Relaxed point defects in BaAg (Pnma)

Each is one defect in a periodic cell, named by the atoms that it adds and removes. Nearby atoms may have rearranged, and its site needn't be the most stable one. Unless it was free, the lattice is the bulk crystal's, which may come from another functional.

One Ba vacancy (Ag24Ba23), relaxed in r2SCAN:
47
Lattice="-8.7487 0 6.642 -17.4975 0 0 -17.4975 -14.9272 13.284" pbc="T T T"
Ag -17.848 -1.255 2.607
Ag -9.046 -1.264 2.562
Ag -17.207 -3.719 4.072
Ag -8.456 -3.713 4.091
Ba -14.728 -1.157 4.063
Ba -6.026 -1.15 4.289
Ba -19.086 -6.22 5.779
Ba -10.33 -6.22 5.792
Ba -19.091 -1.226 5.772
Ba -10.263 -1.157 5.834
Ag -21.593 -3.729 5.896
Ag -12.828 -3.689 5.879
Ag -13.409 -1.22 7.344
Ag -22.16 -6.22 7.398
Ag -13.398 -6.22 7.371
Ag -22.083 -1.275 7.398
Ba -24.653 -3.748 7.527
Ba -15.887 -3.703 7.509
Ba -29.048 -8.733 9.094
Ba -20.28 -8.713 9.12
Ba -29.048 -3.706 9.094
Ba -20.28 -3.726 9.12
Ag -26.531 -6.22 9.228
Ag -17.758 -6.22 9.245
Ba -23.477 -11.282 10.705
Ag -25.956 -8.721 10.714
Ag -17.205 -8.726 10.733
Ba -23.47 -6.22 10.843
Ba -14.7 -6.22 10.836
Ba -14.775 -11.289 10.931
Ba -27.839 -11.213 12.414
Ag -21.574 -13.683 12.495
Ba -19.012 -11.282 12.476
Ag -21.577 -8.75 12.521
Ag -30.342 -8.711 12.538
Ag -30.349 -13.683 12.611
Ag -30.832 -11.164 14.04
Ag -22.158 -11.22 13.986
Ba -24.645 -13.683 14.086
Ba -33.401 -8.692 14.169
Ba -24.636 -8.737 14.151
Ba -29.051 -13.683 15.74
Ba -37.848 -13.683 15.782
Ag -26.543 -11.175 15.846
Ag -35.346 -11.185 15.891
Ag -26.031 -13.683 17.153
Ag -34.761 -13.683 17.263
